Relaxed crystal structures

Hf6ON2 (P-31m), relaxed in r2SCAN:
{"group": "P-31m", "cell": {"a": 5.575, "c": 5.11}, "sites": [["Hf", "6k", 0.3362, 0, 0.2536], ["O", "1a", 0, 0, 0], ["N", "2d", "1/3", "2/3", 0.5]]}

Hf5BN4 (R-3m), relaxed in r2SCAN:
{"group": "R-3m", "cell": {"a": 3.249, "c": 39.618}, "sites": [["Hf", "3b", 0, 0, 0.5], ["Hf", "6c", 0, 0, 0.2994], ["Hf", "6c", 0, 0, 0.1014], ["B", "3a", 0, 0, 0], ["N", "6c", 0, 0, 0.4035], ["N", "6c", 0, 0, 0.1999]]}

Hf3NiO (Cmcm), relaxed in r2SCAN:
{"group": "Cmcm", "cell": {"a": 3.295, "b": 10.809, "c": 8.657}, "sites": [["Hf", "4c", 0, 0.0643, 0.25], ["Hf", "8f", 0, 0.3631, 0.0598], ["Ni", "4c", 0, 0.755, 0.25], ["O", "4a", 0, 0, 0]]}
